Relaxed structures: I4/mcm Ni2B(110) on I-42d AgGaTe2(110)

7 cells of Ni2B(110) on 2 of AgGaTe2(110), with [1-1-3] along [1-11]; the film is strained by +4.4% and +1.0% in the plane and −1.7% along its normal. The learned potential PET-MAD placed the film on the substrate, for up to three pairs of terminations. DFT then relaxed up to 6 Å on each side of the interface, with the rest of the substrate held and the rest of the film rigid, and the same atoms of each slab alone.

The interface (20 Ag, 56 B, 20 Ga, 112 Ni and 40 Te atoms), relaxed in r2SCAN+rVV10:
248
Lattice="7.5084 0 0 3.1295 14.3643 0 0 0 48" pbc="T T F"
Te 6.347 6.201 6.7
Te 4.158 13.383 6.7
Te 3.776 2.854 7.31
Te 9.095 10.036 7.31
Ga 6.065 3.987 7.847
Ga 3.875 11.169 7.847
Ag 3.168 0.155 7.923
Ag 8.486 7.337 7.923
Ag 5.549 6.928 9.255
Ag 3.36 14.11 9.255
Te 7.633 2.63 9.421
Te 5.444 9.812 9.421
Ga 2.579 3.597 9.513
Ga 7.898 10.779 9.513
Te 2.801 6.217 9.621
Te 8.12 13.399 9.621
Te 3.825 2.63 11.645
Te 9.144 9.812 11.645
Ga 3.754 0 11.724
Ag 6.414 3.591 11.724
Ga 1.565 7.182 11.724
Ag 4.224 10.773 11.724
Te 6.578 6.348 11.803
Te 4.389 13.53 11.803
Te 2.824 6.348 13.879
Te 8.143 13.53 13.879
Ga 0 0 13.958
Te 7.579 2.63 14.037
Ag 2.659 3.591 13.958
Ga 5.319 7.182 13.958
Te 5.389 9.812 14.037
Ag 7.979 10.773 13.958
Te 6.484 6.221 16.114
Te 4.295 13.403 16.114
Ag 3.754 0 16.193
Ga 6.414 3.591 16.193
Ag 1.565 7.182 16.193
Ga 4.224 10.773 16.193
Te 3.919 2.757 16.272
Te 9.238 9.939 16.272
Te 7.673 2.757 18.348
Te 5.484 9.939 18.348
Ag 0 0 18.427
Ga 2.659 3.591 18.427
Ag 5.319 7.182 18.427
Ga 7.979 10.773 18.427
Te 2.73 6.221 18.506
Te 8.049 13.403 18.506
Te 3.825 2.63 20.582
Te 9.144 9.812 20.582
Ga 3.754 0 20.661
Ag 6.414 3.591 20.661
Te 6.578 6.348 20.74
Ga 1.565 7.182 20.661
Ag 4.224 10.773 20.661
Te 4.389 13.53 20.74
Ga 7.49 0.087 22.841
Te 7.834 2.69 22.802
Te 2.866 6.306 22.76
Ag 7.875 10.818 22.812
Ga 5.31 7.272 22.873
Te 8.115 13.585 22.861
Ag 2.955 3.559 23.093
Te 5.274 9.896 23.078
Ag 8.93 7.379 24.8
Ga 6.573 3.632 24.871
Te 6.394 6.296 25.056
Ga 3.858 10.83 25.126
Te 4.088 13.493 25.07
Te 4.289 2.526 25.287
Te 8.892 10.033 25.354
Ag 6.775 14.146 25.392
Te 0.832 3.202 26.8
Te 2.652 5.793 26.933
Ag 1.454 0.556 27.483
Ag 5.167 6.973 27.478
Te 4.939 10.769 27.63
Te 8.351 13.17 27.625
Ga 4.821 2.865 27.871
Ga 8.571 8.982 27.869
Ni 6.293 0.733 29.045
Ni 3.858 0.779 29.011
Ni 2.457 2.777 29.045
Ni 7.463 2.809 29.003
Ni 3.716 4.87 28.99
Ni 2.342 6.966 29.013
Ni 7.421 6.964 29.039
Ni 3.606 9.019 29.032
Ni 6.113 8.963 29
Ni 7.269 11.088 29.004
Ni 5.77 13.016 28.997
Ni 3.331 13.09 29.037
Ni 6.143 4.834 29.053
Ni 9.673 10.975 29.053
Ni 1.172 4.88 29.997
Ni 4.885 6.925 30.047
Ni 1.347 0.776 30.068
Ni 4.994 2.827 30.137
Ni 4.647 11.036 30.123
Ni 8.326 13.082 30.119
Ni 8.541 8.973 30.157
B 3.027 5.895 30.646
B 5.052 0.779 30.68
B 3.167 1.779 30.657
B 1.214 2.842 30.659
B 6.886 3.856 30.664
B 4.908 4.905 30.677
B 8.638 6.895 30.684
B 6.669 7.957 30.66
B 4.844 8.951 30.666
B 2.831 10.012 30.688
B 8.447 11.027 30.692
B 6.495 12.061 30.677
B 4.545 13.098 30.66
B 10.212 14.091 30.659
Ni 6.936 1.794 31.194
Ni 3.06 3.861 31.209
Ni 6.793 5.901 31.204
Ni 2.972 7.945 31.197
Ni 6.61 10.034 31.221
Ni 6.367 14.092 31.216
Ni 2.736 12.059 31.259
Ni 1.947 1.82 32.358
Ni 4.395 1.782 32.368
Ni 8.085 3.843 32.364
Ni 5.625 3.867 32.358
Ni 1.795 5.905 32.361
Ni 4.249 5.893 32.363
Ni 7.918 7.924 32.366
Ni 5.468 7.961 32.367
Ni 4.073 9.972 32.36
Ni 9.121 10.022 32.389
Ni 5.264 12.073 32.365
Ni 7.728 12.051 32.37
Ni 3.886 14.102 32.374
Ni 8.939 14.139 32.352
Ni 6.944 1.8 33.55
Ni 3.104 3.851 33.553
Ni 6.766 5.898 33.551
Ni 2.922 7.951 33.55
Ni 6.589 10.005 33.56
Ni 2.749 12.06 33.575
Ni 6.411 14.112 33.559
B 5.116 0.771 34.066
B 3.193 1.797 34.082
B 1.272 2.823 34.066
B 6.859 3.849 34.082
B 4.937 4.875 34.066
B 3.015 5.901 34.082
B 8.602 6.927 34.066
B 6.68 7.953 34.082
B 4.759 8.979 34.066
B 2.837 10.005 34.082
B 8.424 11.031 34.066
B 6.502 12.057 34.082
B 4.58 13.084 34.066
B 10.167 14.109 34.082
Ni 1.359 0.772 34.605
Ni 5.024 2.825 34.605
Ni 1.181 4.877 34.605
Ni 4.846 6.929 34.605
Ni 8.511 8.981 34.605
Ni 4.667 11.033 34.605
Ni 8.332 13.085 34.605
Ni 3.892 0.792 35.785
Ni 6.339 0.75 35.784
Ni 2.495 2.802 35.784
Ni 7.557 2.844 35.785
Ni 3.713 4.896 35.785
Ni 6.16 4.854 35.784
Ni 2.317 6.906 35.784
Ni 7.378 6.948 35.785
Ni 3.535 9 35.785
Ni 5.982 8.958 35.784
Ni 9.647 11.01 35.784
Ni 7.2 11.052 35.785
Ni 3.356 13.104 35.785
Ni 5.803 13.062 35.784
Ni 1.36 0.773 36.963
Ni 5.025 2.825 36.963
Ni 1.181 4.877 36.963
Ni 4.846 6.929 36.963
Ni 8.511 8.981 36.963
Ni 4.668 11.033 36.963
Ni 8.333 13.085 36.963
B 5.116 0.771 37.492
B 3.189 1.799 37.478
B 1.273 2.823 37.492
B 6.854 3.851 37.478
B 4.938 4.875 37.492
B 3.011 5.903 37.478
B 8.602 6.927 37.492
B 6.676 7.955 37.478
B 4.759 8.979 37.492
B 2.832 10.007 37.478
B 8.424 11.031 37.492
B 6.497 12.059 37.478
B 4.58 13.084 37.492
B 10.162 14.111 37.478
Ni 6.947 1.8 38.039
Ni 3.104 3.852 38.039
Ni 6.769 5.904 38.039
Ni 2.926 7.956 38.039
Ni 6.591 10.009 38.039
Ni 2.747 12.061 38.039
Ni 6.412 14.113 38.039
Ni 1.967 1.827 39.176
Ni 4.411 1.773 39.175
Ni 8.076 3.825 39.175
Ni 5.632 3.879 39.176
Ni 1.789 5.931 39.176
Ni 4.233 5.877 39.175
Ni 7.898 7.929 39.175
Ni 5.454 7.983 39.176
Ni 4.055 9.981 39.175
Ni 9.119 10.035 39.176
Ni 7.719 12.033 39.175
Ni 5.275 12.087 39.176
Ni 3.876 14.085 39.175
Ni 8.94 14.139 39.176
Ni 6.947 1.802 40.468
Ni 3.104 3.854 40.468
Ni 6.769 5.906 40.468
Ni 2.925 7.958 40.468
Ni 6.59 10.01 40.468
Ni 2.747 12.062 40.468
Ni 6.412 14.114 40.468
B 5.116 0.775 40.865
B 3.189 1.803 40.881
B 1.273 2.827 40.865
B 6.854 3.855 40.881
B 4.938 4.879 40.865
B 3.01 5.907 40.881
B 8.603 6.931 40.865
B 6.675 7.959 40.881
B 4.759 8.983 40.865
B 2.832 10.011 40.881
B 8.424 11.035 40.865
B 6.497 12.063 40.881
B 4.581 13.087 40.865
B 10.162 14.115 40.881
Ni 1.358 0.772 41.314
Ni 5.023 2.824 41.314
Ni 1.18 4.876 41.314
Ni 4.845 6.928 41.314
Ni 8.51 8.98 41.314
Ni 4.666 11.032 41.314
Ni 8.331 13.084 41.314

The strained slab of I4/mcm Ni2B(110) alone (56 B and 112 Ni atoms), relaxed in r2SCAN+rVV10:
168
Lattice="7.5084 0 0 3.1295 14.3643 0 0 0 25.6" pbc="T T F"
Ni 6.335 0.744 6.693
Ni 3.888 0.801 6.692
Ni 2.491 2.796 6.693
Ni 7.553 2.853 6.692
Ni 6.156 4.848 6.693
Ni 3.71 4.905 6.692
Ni 2.313 6.9 6.693
Ni 7.375 6.957 6.692
Ni 3.531 9.009 6.692
Ni 5.978 8.952 6.693
Ni 9.643 11.004 6.693
Ni 7.196 11.061 6.692
Ni 3.353 13.113 6.692
Ni 5.799 13.056 6.693
Ni 1.357 0.772 7.624
Ni 5.022 2.824 7.624
Ni 1.179 4.876 7.624
Ni 4.844 6.928 7.624
Ni 8.509 8.98 7.624
Ni 4.666 11.032 7.624
Ni 8.331 13.084 7.624
B 5.112 0.772 8.269
B 3.19 1.798 8.256
B 1.268 2.824 8.269
B 6.855 3.85 8.256
B 4.933 4.876 8.269
B 3.012 5.902 8.256
B 8.598 6.928 8.269
B 6.677 7.955 8.256
B 4.755 8.98 8.269
B 2.833 10.006 8.256
B 8.42 11.032 8.269
B 6.498 12.059 8.256
B 4.576 13.084 8.269
B 10.163 14.111 8.256
Ni 6.945 1.798 8.825
Ni 3.101 3.85 8.825
Ni 6.766 5.902 8.825
Ni 2.923 7.955 8.825
Ni 6.588 10.007 8.825
Ni 2.744 12.059 8.825
Ni 6.409 14.111 8.825
Ni 1.96 1.81 9.955
Ni 4.421 1.786 9.956
Ni 8.086 3.839 9.956
Ni 5.625 3.862 9.955
Ni 1.782 5.914 9.955
Ni 4.242 5.891 9.956
Ni 7.907 7.943 9.956
Ni 5.447 7.966 9.955
Ni 4.064 9.995 9.956
Ni 9.112 10.018 9.955
Ni 7.729 12.047 9.956
Ni 5.268 12.07 9.955
Ni 3.886 14.099 9.956
Ni 8.933 14.122 9.955
Ni 6.944 1.798 11.154
Ni 3.1 3.85 11.154
Ni 6.765 5.902 11.154
Ni 2.922 7.954 11.154
Ni 6.587 10.006 11.154
Ni 2.743 12.058 11.154
Ni 6.408 14.111 11.154
B 5.113 0.772 11.658
B 3.191 1.797 11.674
B 1.27 2.824 11.658
B 6.856 3.849 11.674
B 4.935 4.876 11.658
B 3.013 5.901 11.674
B 8.6 6.928 11.658
B 6.678 7.953 11.674
B 4.756 8.98 11.658
B 2.834 10.005 11.674
B 8.421 11.032 11.658
B 6.499 12.057 11.674
B 4.578 13.084 11.658
B 10.164 14.11 11.674
Ni 1.357 0.773 12.197
Ni 5.022 2.825 12.197
Ni 1.178 4.877 12.197
Ni 4.843 6.929 12.197
Ni 8.508 8.981 12.197
Ni 4.665 11.033 12.197
Ni 8.33 13.085 12.197
Ni 3.889 0.792 13.377
Ni 6.336 0.75 13.377
Ni 2.493 2.802 13.377
Ni 7.554 2.844 13.377
Ni 3.711 4.896 13.377
Ni 6.158 4.854 13.377
Ni 2.314 6.907 13.377
Ni 7.376 6.948 13.377
Ni 3.532 9 13.377
Ni 5.979 8.959 13.377
Ni 9.644 11.011 13.377
Ni 7.197 11.052 13.377
Ni 3.354 13.104 13.377
Ni 5.801 13.063 13.377
Ni 1.357 0.773 14.555
Ni 5.022 2.825 14.555
Ni 1.179 4.877 14.555
Ni 4.844 6.929 14.555
Ni 8.509 8.981 14.555
Ni 4.665 11.033 14.555
Ni 8.33 13.085 14.555
B 5.114 0.772 15.084
B 3.187 1.799 15.07
B 1.27 2.824 15.084
B 6.852 3.851 15.07
B 4.935 4.876 15.084
B 3.008 5.903 15.07
B 8.6 6.928 15.084
B 6.673 7.955 15.07
B 4.756 8.98 15.084
B 2.83 10.007 15.07
B 8.421 11.032 15.084
B 6.495 12.059 15.07
B 4.578 13.084 15.084
B 10.16 14.112 15.07
Ni 6.945 1.801 15.631
Ni 3.102 3.853 15.631
Ni 6.767 5.905 15.631
Ni 2.923 7.957 15.631
Ni 6.588 10.009 15.631
Ni 2.745 12.061 15.631
Ni 6.41 14.113 15.631
Ni 1.965 1.827 16.768
Ni 4.409 1.773 16.767
Ni 8.074 3.825 16.767
Ni 5.63 3.879 16.768
Ni 1.786 5.931 16.768
Ni 4.23 5.877 16.767
Ni 7.895 7.929 16.767
Ni 5.451 7.983 16.768
Ni 4.052 9.982 16.767
Ni 9.116 10.035 16.768
Ni 7.717 12.034 16.767
Ni 5.273 12.087 16.768
Ni 3.873 14.086 16.767
Ni 8.938 14.139 16.768
Ni 6.944 1.803 18.06
Ni 3.101 3.855 18.06
Ni 6.766 5.907 18.06
Ni 2.923 7.959 18.06
Ni 6.587 10.011 18.06
Ni 2.744 12.063 18.06
Ni 6.409 14.115 18.06
B 5.114 0.775 18.457
B 3.186 1.804 18.473
B 1.27 2.827 18.457
B 6.851 3.856 18.473
B 4.935 4.879 18.457
B 3.008 5.908 18.473
B 8.6 6.931 18.457
B 6.673 7.96 18.473
B 4.757 8.983 18.457
B 2.829 10.012 18.473
B 8.422 11.035 18.457
B 6.494 12.064 18.473
B 4.578 13.087 18.457
B 10.159 14.116 18.473
Ni 1.356 0.772 18.906
Ni 5.021 2.824 18.906
Ni 1.177 4.876 18.906
Ni 4.842 6.928 18.906
Ni 8.507 8.98 18.906
Ni 4.664 11.032 18.906
Ni 8.329 13.084 18.906

The interface (20 Ag, 56 B, 20 Ga, 112 Ni and 40 Te atoms), relaxed in r2SCAN+rVV10:
248
Lattice="7.5084 0 0 3.1295 14.3643 0 0 0 48" pbc="T T F"
Te 6.347 6.201 6.639
Te 4.158 13.383 6.639
Te 3.776 2.854 7.25
Te 9.095 10.036 7.25
Ga 6.065 3.987 7.787
Ga 3.875 11.169 7.787
Ag 3.168 0.155 7.862
Ag 8.486 7.337 7.862
Ag 5.549 6.928 9.194
Ag 3.36 14.11 9.194
Te 7.633 2.63 9.361
Te 5.444 9.812 9.361
Ga 2.579 3.597 9.453
Ga 7.898 10.779 9.453
Te 2.801 6.217 9.56
Te 8.12 13.399 9.56
Te 3.825 2.63 11.585
Te 9.144 9.812 11.585
Ga 3.754 0 11.664
Ag 6.414 3.591 11.664
Te 6.578 6.348 11.743
Ga 1.565 7.182 11.664
Ag 4.224 10.773 11.664
Te 4.389 13.53 11.743
Te 2.824 6.348 13.819
Te 8.143 13.53 13.819
Ga 0 0 13.898
Ag 2.659 3.591 13.898
Ga 5.319 7.182 13.898
Ag 7.979 10.773 13.898
Te 7.579 2.63 13.977
Te 5.389 9.812 13.977
Ag 3.754 0 16.132
Ga 6.414 3.591 16.132
Te 6.484 6.221 16.053
Ag 1.565 7.182 16.132
Ga 4.224 10.773 16.132
Te 4.295 13.403 16.053
Te 3.919 2.757 16.212
Te 9.238 9.939 16.212
Te 7.673 2.757 18.288
Te 5.484 9.939 18.288
Ag 0 0 18.367
Ga 2.659 3.591 18.367
Te 2.73 6.221 18.446
Ag 5.319 7.182 18.367
Ga 7.979 10.773 18.367
Te 8.049 13.403 18.446
Te 3.825 2.63 20.522
Te 9.144 9.812 20.522
Ga 3.754 0 20.601
Ag 6.414 3.591 20.601
Ga 1.565 7.182 20.601
Ag 4.224 10.773 20.601
Te 6.578 6.348 20.68
Te 4.389 13.53 20.68
Te 8.25 13.46 22.667
Te 7.731 2.593 22.76
Te 2.749 6.407 22.816
Ga 5.257 7.237 22.805
Ag 7.834 10.714 22.771
Ag 2.76 3.671 22.874
Ga 3.231 14.336 22.898
Te 5.255 9.851 23.004
Ga 6.504 3.539 24.831
Ag 8.799 7.496 24.905
Te 4.117 2.567 24.983
Te 6.336 6.184 24.961
Ag 6.963 14.104 24.987
Te 4.329 13.403 25.125
Ga 4.073 10.763 25.236
Te 9.016 10.192 25.319
Te 8.091 3.09 26.818
Te 5.309 9.503 27.231
Te 8.552 14.047 27.329
Ga 3.323 2.909 27.439
Ag 5.049 6.361 27.385
Ag 0.901 0.412 27.66
Te 1.944 6.643 27.679
Ga 9.052 10.809 27.871
Ni 3.651 0.798 28.846
Ni 3.193 8.784 28.878
Ni 10.148 12.744 28.899
Ni 3.316 4.79 28.955
Ni 7.109 6.813 29.049
Ni 6.747 10.805 29.025
Ni 7.241 2.827 29.129
B 5.13 13.945 29.519
B 5.437 1.744 29.625
B 3.356 2.752 29.582
B 5.282 5.786 29.597
B 3.611 6.764 29.627
B 8.731 7.953 29.618
B 4.849 9.976 29.564
B 3.159 10.87 29.564
B 8.305 12.074 29.588
B 6.663 12.96 29.596
B 7.107 0.812 29.668
B 1.581 3.666 29.669
B 6.933 4.822 29.651
B 7.092 8.815 29.67
Ni 1.644 1.569 29.993
Ni 5.21 7.898 30.035
Ni 8.79 9.903 30.046
Ni 4.809 12.013 29.97
Ni 5.202 3.752 30.068
Ni 1.363 5.657 30.067
Ni 8.509 14.065 30.078
Ni 3.576 14.006 31.095
Ni 4.116 1.718 31.238
Ni 2.586 7.777 31.154
Ni 6.178 9.84 31.239
Ni 9.827 11.917 31.201
Ni 2.736 3.721 31.304
Ni 7.778 3.777 31.297
Ni 3.967 5.76 31.293
Ni 6.41 5.8 31.341
Ni 3.715 9.892 31.267
Ni 7.357 11.939 31.326
Ni 6.048 13.999 31.3
Ni 6.573 1.688 31.357
Ni 7.63 7.844 31.361
Ni 1.572 1.678 32.404
Ni 1.422 5.793 32.444
Ni 5.064 7.834 32.432
Ni 8.723 9.897 32.436
Ni 4.886 11.936 32.395
Ni 8.554 13.991 32.44
Ni 5.265 3.734 32.453
B 7.309 0.615 32.949
B 3.029 10.934 32.939
B 4.756 14.001 32.944
B 5.296 1.687 32.993
B 3.43 2.698 32.972
B 1.479 3.733 32.99
B 7.1 4.75 32.998
B 5.155 5.792 33.007
B 3.231 6.817 32.951
B 8.898 7.832 32.976
B 6.873 8.886 32.979
B 4.986 9.885 32.974
B 8.661 11.933 32.968
B 6.714 12.965 32.991
Ni 3.49 0.661 33.497
Ni 7.179 2.696 33.522
Ni 3.332 4.752 33.512
Ni 6.998 6.818 33.524
Ni 3.147 8.867 33.487
Ni 6.793 10.913 33.511
Ni 2.98 12.966 33.473
Ni 0.974 0.634 34.679
Ni 6.036 0.676 34.679
Ni 2.192 2.728 34.679
Ni 4.639 2.686 34.679
Ni 8.304 4.738 34.679
Ni 5.857 4.78 34.679
Ni 2.014 6.832 34.679
Ni 4.461 6.79 34.679
Ni 8.126 8.842 34.679
Ni 5.679 8.884 34.679
Ni 4.282 10.894 34.679
Ni 9.344 10.936 34.679
Ni 7.947 12.946 34.679
Ni 5.5 12.988 34.679
Ni 3.503 0.656 35.858
Ni 7.168 2.708 35.858
Ni 3.325 4.76 35.858
Ni 6.99 6.813 35.858
Ni 3.146 8.865 35.858
Ni 6.811 10.917 35.858
Ni 2.968 12.969 35.858
B 7.259 0.654 36.398
B 5.338 1.681 36.383
B 3.416 2.707 36.398
B 1.494 3.733 36.383
B 7.081 4.759 36.398
B 5.159 5.785 36.383
B 3.237 6.811 36.398
B 8.824 7.837 36.383
B 6.902 8.863 36.398
B 4.981 9.889 36.383
B 3.059 10.915 36.398
B 8.646 11.941 36.383
B 6.724 12.967 36.398
B 4.802 13.993 36.383
Ni 1.581 1.682 36.922
Ni 5.246 3.734 36.922
Ni 1.403 5.786 36.922
Ni 5.068 7.838 36.922
Ni 8.733 9.89 36.922
Ni 4.889 11.942 36.922
Ni 8.554 13.994 36.922
Ni 4.11 1.699 38.101
Ni 6.568 1.662 38.1
Ni 2.724 3.714 38.1
Ni 7.775 3.751 38.101
Ni 3.931 5.803 38.101
Ni 6.389 5.766 38.1
Ni 2.546 7.818 38.1
Ni 7.596 7.855 38.101
Ni 3.753 9.907 38.101
Ni 6.211 9.871 38.1
Ni 9.876 11.923 38.1
Ni 7.418 11.959 38.101
Ni 3.574 14.011 38.101
Ni 6.032 13.975 38.1
Ni 1.583 1.681 39.23
Ni 5.248 3.733 39.23
Ni 1.405 5.785 39.23
Ni 5.069 7.837 39.23
Ni 8.735 9.889 39.23
Ni 4.891 11.941 39.23
Ni 8.556 13.993 39.23
B 7.255 0.656 39.806
B 5.337 1.68 39.811
B 3.411 2.708 39.806
B 1.493 3.732 39.811
B 7.076 4.76 39.806
B 5.158 5.784 39.811
B 3.233 6.812 39.806
B 8.823 7.836 39.811
B 6.898 8.864 39.806
B 4.98 9.888 39.811
B 3.055 10.916 39.806
B 8.645 11.94 39.811
B 6.719 12.968 39.806
B 4.801 13.992 39.811
Ni 3.505 0.656 40.43
Ni 7.17 2.708 40.43
Ni 3.326 4.76 40.43
Ni 6.991 6.812 40.43
Ni 3.148 8.864 40.43
Ni 6.813 10.916 40.43
Ni 2.969 12.968 40.43
Ni 0.979 0.641 41.369
Ni 6.025 0.674 41.371
Ni 2.182 2.726 41.371
Ni 4.644 2.693 41.369
Ni 8.309 4.745 41.369
Ni 5.846 4.778 41.371
Ni 2.003 6.83 41.371
Ni 4.466 6.798 41.369
Ni 8.131 8.85 41.369
Ni 5.668 8.882 41.371
Ni 4.287 10.902 41.369
Ni 9.333 10.934 41.371
Ni 5.489 12.986 41.371
Ni 7.952 12.954 41.369

The strained slab of I4/mcm Ni2B(110) alone (56 B and 112 Ni atoms), relaxed in r2SCAN+rVV10:
168
Lattice="7.5084 0 0 3.1295 14.3643 0 0 0 25.6" pbc="T T F"
Ni 3.501 0.593 6.678
Ni 7.165 2.645 6.678
Ni 3.322 4.697 6.678
Ni 6.988 6.75 6.678
Ni 3.145 8.803 6.678
Ni 6.81 10.854 6.678
Ni 2.966 12.906 6.678
B 5.247 1.861 7.134
B 1.403 3.913 7.133
B 5.068 5.964 7.133
B 8.734 8.016 7.134
B 4.891 10.068 7.134
B 8.556 12.121 7.134
B 4.712 14.173 7.134
B 7.511 0.672 7.15
B 3.667 2.724 7.15
B 7.33 4.776 7.15
B 3.487 6.828 7.15
B 7.153 8.88 7.15
B 3.31 10.932 7.15
B 6.976 12.984 7.15
Ni 1.72 1.868 7.494
Ni 5.385 3.92 7.495
Ni 1.541 5.971 7.496
Ni 5.206 8.022 7.496
Ni 8.872 10.075 7.495
Ni 5.029 12.128 7.495
Ni 8.694 14.18 7.495
Ni 6.574 1.665 8.79
Ni 2.729 3.717 8.79
Ni 6.394 5.77 8.79
Ni 2.551 7.821 8.79
Ni 6.217 9.873 8.79
Ni 9.882 11.925 8.79
Ni 6.038 13.977 8.79
Ni 4.12 1.696 8.854
Ni 7.785 3.748 8.853
Ni 3.941 5.8 8.853
Ni 7.606 7.852 8.853
Ni 3.764 9.904 8.853
Ni 7.429 11.956 8.854
Ni 3.585 14.008 8.854
Ni 1.594 1.675 9.937
Ni 5.259 3.727 9.937
Ni 1.415 5.78 9.938
Ni 5.08 7.831 9.937
Ni 8.745 9.883 9.937
Ni 4.902 11.935 9.937
Ni 8.567 13.987 9.937
B 7.243 0.677 10.502
B 5.388 1.674 10.512
B 3.4 2.729 10.502
B 1.544 3.726 10.512
B 7.065 4.781 10.502
B 5.208 5.778 10.512
B 3.222 6.833 10.502
B 8.873 7.83 10.512
B 6.887 8.885 10.502
B 5.03 9.882 10.513
B 3.043 10.937 10.502
B 8.696 11.934 10.513
B 6.708 12.989 10.502
B 4.853 13.986 10.513
Ni 3.523 0.66 11.044
Ni 7.188 2.712 11.044
Ni 3.344 4.764 11.045
Ni 7.009 6.816 11.044
Ni 3.166 8.868 11.044
Ni 6.831 10.92 11.045
Ni 2.988 12.972 11.044
Ni 0.982 0.628 12.212
Ni 6.043 0.669 12.212
Ni 2.2 2.721 12.212
Ni 4.647 2.68 12.212
Ni 8.312 4.732 12.212
Ni 5.865 4.774 12.212
Ni 2.022 6.826 12.212
Ni 4.468 6.784 12.212
Ni 8.133 8.836 12.212
Ni 5.686 8.878 12.212
Ni 4.29 10.888 12.212
Ni 9.351 10.93 12.212
Ni 7.955 12.94 12.212
Ni 5.508 12.982 12.212
Ni 3.511 0.65 13.391
Ni 7.176 2.702 13.391
Ni 3.333 4.754 13.391
Ni 6.998 6.806 13.391
Ni 3.154 8.858 13.391
Ni 6.819 10.91 13.391
Ni 2.976 12.963 13.391
B 7.267 0.648 13.931
B 5.345 1.675 13.915
B 3.423 2.7 13.931
B 1.502 3.727 13.915
B 7.088 4.753 13.931
B 5.167 5.779 13.915
B 3.245 6.804 13.931
B 8.832 7.831 13.915
B 6.91 8.857 13.931
B 4.988 9.883 13.915
B 3.066 10.909 13.931
B 8.653 11.935 13.915
B 6.731 12.961 13.931
B 4.81 13.987 13.915
Ni 1.589 1.676 14.454
Ni 5.254 3.728 14.454
Ni 1.411 5.78 14.454
Ni 5.076 7.832 14.454
Ni 8.741 9.884 14.454
Ni 4.897 11.936 14.454
Ni 8.562 13.988 14.454
Ni 4.117 1.693 15.633
Ni 6.575 1.656 15.633
Ni 2.732 3.708 15.633
Ni 7.782 3.745 15.633
Ni 3.939 5.797 15.633
Ni 6.397 5.76 15.633
Ni 2.554 7.812 15.633
Ni 7.604 7.849 15.633
Ni 3.761 9.901 15.633
Ni 6.218 9.864 15.633
Ni 9.883 11.916 15.633
Ni 7.426 11.953 15.633
Ni 3.582 14.005 15.633
Ni 6.04 13.969 15.633
Ni 1.591 1.674 16.763
Ni 5.256 3.727 16.763
Ni 1.412 5.779 16.763
Ni 5.077 7.831 16.763
Ni 8.742 9.883 16.763
Ni 4.899 11.935 16.763
Ni 8.564 13.987 16.763
B 7.263 0.65 17.338
B 5.344 1.674 17.344
B 3.419 2.702 17.338
B 1.501 3.726 17.344
B 7.084 4.754 17.338
B 5.166 5.778 17.344
B 3.241 6.806 17.338
B 8.831 7.83 17.344
B 6.906 8.858 17.338
B 4.987 9.882 17.344
B 3.062 10.91 17.338
B 8.652 11.934 17.344
B 6.727 12.962 17.338
B 4.809 13.986 17.344
Ni 3.512 0.65 17.963
Ni 7.177 2.702 17.963
Ni 3.334 4.754 17.963
Ni 6.999 6.806 17.963
Ni 3.155 8.858 17.963
Ni 6.82 10.91 17.963
Ni 2.977 12.962 17.963
Ni 0.987 0.635 18.902
Ni 6.033 0.668 18.904
Ni 2.189 2.72 18.904
Ni 4.652 2.687 18.902
Ni 8.317 4.739 18.902
Ni 5.854 4.772 18.904
Ni 2.011 6.824 18.904
Ni 4.473 6.791 18.902
Ni 8.139 8.843 18.902
Ni 5.676 8.876 18.904
Ni 4.295 10.896 18.902
Ni 9.341 10.928 18.904
Ni 7.96 12.948 18.902
Ni 5.497 12.98 18.904
